Relaxed structures: In0.5625Ga0.4375As/In0.4375Al0.1875Ga0.375As on InP(001)

Each layer is strained to the substrate's lattice, and an alloy is one quasirandom cell.

A superlattice of the two layers (Al5As48Ga18In25), relaxed in r2SCAN:
96
Lattice="8.3226 0 0 0 8.3226 0 0 0 35.1064" pbc="T T T"
In 4.174 0.033 0.814
Ga 4.172 4.144 0.807
In 8.305 4.13 0.804
In 8.302 0.04 0.863
As 2.171 4.216 2.23
As 6.147 4.134 2.293
As 2.089 8.253 2.387
As 6.224 0.029 2.452
Ga 2.095 6.18 3.699
Ga 6.219 6.189 3.698
In 2.096 2.13 3.802
Ga 6.213 2.138 3.762
As 4.161 6.148 5.08
As 8.315 6.137 5.052
As 4.275 2.177 5.241
As 8.199 2.184 5.203
Ga 4.196 4.211 6.595
Ga 8.28 4.207 6.586
In 4.196 8.276 6.61
In 8.274 8.278 6.607
As 2.08 4.173 7.894
As 6.236 4.274 8.016
As 2.085 0.009 8.105
As 6.224 8.219 8.227
In 6.219 2.145 9.584
In 2.109 2.156 9.576
In 2.107 6.185 9.568
Ga 6.223 6.183 9.568
As 8.217 6.208 10.966
As 0.004 2.095 11.104
As 4.274 6.132 11.071
As 4.164 2.195 11.209
Ga 4.21 4.213 12.612
In 8.287 4.204 12.611
In 4.205 8.277 12.604
In 8.278 8.264 12.567
As 2.181 4.289 14.002
As 6.154 4.177 14.135
As 2.062 8.184 14.096
As 6.262 8.307 14.229
In 2.084 2.105 15.445
Ga 6.235 2.11 15.511
Ga 2.086 6.202 15.534
Ga 6.237 6.21 15.565
As 4.243 2.077 16.899
As 8.241 2.181 16.924
As 0.007 6.134 16.935
As 4.152 6.24 16.905
In 8.31 0.014 18.408
Ga 8.307 4.136 18.4
In 4.173 0.013 18.465
In 4.169 4.145 18.462
As 1.955 4.057 19.88
As 6.362 4.083 19.899
As 2.064 0.098 20
As 6.258 0.076 20.021
Al 2.038 2.114 21.393
Al 6.279 2.115 21.37
In 2.032 6.204 21.396
In 6.286 6.203 21.432
As 4.175 2.195 22.69
As 8.303 2.084 22.811
As 4.152 6.138 22.908
As 0.007 6.245 23.03
In 4.181 0.061 24.259
Ga 8.308 0.056 24.277
Ga 4.177 4.107 24.253
Ga 8.313 4.11 24.266
As 2.082 4.05 25.583
As 1.976 0.106 25.688
As 6.25 4.144 25.656
As 6.351 0.006 25.762
Al 2.046 2.113 27.066
Ga 6.285 2.109 27.067
In 2.047 6.205 27.081
Ga 6.289 6.201 27.09
As 4.162 2.085 28.323
As 0.006 2.185 28.471
As 4.264 6.243 28.475
As 8.232 6.139 28.618
In 4.181 0.063 29.962
In 8.306 0.055 30.019
In 4.178 4.105 29.968
Ga 8.303 4.103 30.009
As 1.995 4.06 31.439
As 2.11 0.102 31.548
As 6.326 4.03 31.468
As 6.214 0.126 31.579
In 2.088 6.21 32.949
In 6.235 6.208 32.919
Al 2.085 2.113 32.953
Al 6.237 2.112 32.995
As 0.009 2.07 34.304
As 4.152 2.195 34.371
As 4.179 6.144 34.511
As 8.306 6.262 34.456
